Relaxed surfaces of Zr5Sn9Pd6 (P2221)

Miller indices refer to the conventional cell with roughly a = 21.7 Å, b = 6.4 Å, c = 6.4 Å. A slab's termination, or an adsorbate's site, needn't be the most stable one. Unless it was free, the lattice is the bulk crystal's, which may come from another functional.

A (100) slab with CO added as an adsorbate (1 C, 1 O, 12 Pd, 18 Sn and 10 Zr atoms), relaxed in r2SCAN with the first 22 atoms held:
42
Lattice="6.3664 0 0 0 6.373 0 0 0 33.942" pbc="T T F"
Sn 1.583 1.584 6.042
Sn 4.783 4.789 6.042
Sn 4.765 1.603 6.155
Sn 1.601 4.77 6.155
Pd 3.183 0 7.833
Pd 0 3.187 7.833
Zr 1.592 1.594 9.354
Sn 4.775 1.593 9.374
Sn 1.591 4.78 9.374
Zr 4.774 4.779 9.354
Pd 0 0 10.952
Pd 3.183 3.187 10.952
Sn 1.592 1.593 12.542
Sn 4.775 4.78 12.542
Zr 4.775 1.593 12.552
Zr 1.592 4.78 12.552
Pd 3.183 0 14.137
Pd 0 3.187 14.137
Zr 1.592 1.593 15.721
Sn 4.775 1.593 15.721
Sn 1.592 4.78 15.721
Zr 4.775 4.78 15.721
Pd 0 0 17.313
Pd 3.183 3.186 17.313
Sn 1.593 1.592 18.896
Zr 4.774 1.591 18.886
Zr 1.594 4.781 18.886
Sn 4.775 4.78 18.913
Pd 0 3.187 20.485
Pd 3.185 6.372 20.502
Zr 1.583 1.602 22.051
Sn 4.795 1.584 22.055
Sn 1.601 4.759 22.055
Zr 4.782 4.773 22.151
Pd 3.207 3.168 23.65
Pd 0.018 6.349 23.651
Sn 2.38 0.807 24.926
Sn 5.231 1.966 25.18
Sn 1.222 4.324 25.182
Sn 4.54 5.014 25.521
C 1.522 1.653 26.906
O 1.431 1.74 28.038

A (100) slab with CO added as an adsorbate (1 C, 1 O, 12 Pd, 18 Sn and 10 Zr atoms), relaxed in r2SCAN with the first 22 atoms held:
42
Lattice="6.3664 0 0 0 6.373 0 0 0 33.942" pbc="T T F"
Sn 1.583 1.584 6.042
Sn 4.783 4.789 6.042
Sn 4.765 1.603 6.155
Sn 1.601 4.77 6.155
Pd 3.183 0 7.833
Pd 0 3.187 7.833
Zr 1.592 1.594 9.354
Sn 4.775 1.593 9.374
Sn 1.591 4.78 9.374
Zr 4.774 4.779 9.354
Pd 0 0 10.952
Pd 3.183 3.187 10.952
Sn 1.592 1.593 12.542
Sn 4.775 4.78 12.542
Zr 4.775 1.593 12.552
Zr 1.592 4.78 12.552
Pd 3.183 0 14.137
Pd 0 3.187 14.137
Zr 1.592 1.593 15.721
Sn 4.775 1.593 15.721
Sn 1.592 4.78 15.721
Zr 4.775 4.78 15.721
Pd 0 0 17.304
Pd 3.183 3.186 17.304
Sn 1.592 1.593 18.901
Zr 4.774 1.593 18.887
Zr 1.591 4.779 18.888
Sn 4.775 4.78 18.901
Pd 0 3.186 20.489
Pd 3.183 6.372 20.489
Zr 1.592 1.593 22.093
Sn 4.775 1.593 22.056
Sn 1.591 4.778 22.057
Zr 4.774 4.78 22.094
Pd 0 0.001 23.612
Pd 3.185 3.186 23.612
Sn 4.773 1.59 25.231
Sn 1.6 4.788 25.23
Sn 1.587 1.599 25.491
Sn 4.782 4.775 25.492
C 0.687 3.825 28.904
O 6.362 3.13 29.46

A (100) slab (12 Pd, 18 Sn and 10 Zr atoms), relaxed in r2SCAN with the first 22 atoms held:
40
Lattice="6.3664 0 0 0 6.373 0 0 0 33.942" pbc="T T F"
Sn 1.583 1.584 6.042
Sn 4.783 4.789 6.042
Sn 4.765 1.603 6.155
Sn 1.601 4.77 6.155
Pd 3.183 0 7.833
Pd 0 3.187 7.833
Zr 1.592 1.594 9.354
Sn 4.775 1.593 9.374
Sn 1.591 4.78 9.374
Zr 4.774 4.779 9.354
Pd 0 0 10.952
Pd 3.183 3.187 10.952
Sn 1.592 1.593 12.542
Sn 4.775 4.78 12.542
Zr 4.775 1.593 12.552
Zr 1.592 4.78 12.552
Pd 3.183 0 14.137
Pd 0 3.187 14.137
Zr 1.592 1.593 15.721
Sn 4.775 1.593 15.721
Sn 1.592 4.78 15.721
Zr 4.775 4.78 15.721
Pd 0 0 17.305
Pd 3.183 3.187 17.305
Sn 1.592 1.593 18.901
Zr 4.775 1.593 18.888
Zr 1.592 4.779 18.888
Sn 4.774 4.78 18.901
Pd 3.183 0 20.49
Pd 0 3.187 20.489
Zr 1.591 1.594 22.094
Sn 4.774 1.594 22.057
Sn 1.591 4.78 22.057
Zr 4.775 4.779 22.094
Pd 6.365 0 23.614
Pd 3.184 3.189 23.614
Sn 4.776 1.596 25.229
Sn 1.59 4.78 25.229
Sn 1.591 1.594 25.491
Sn 4.77 4.785 25.497
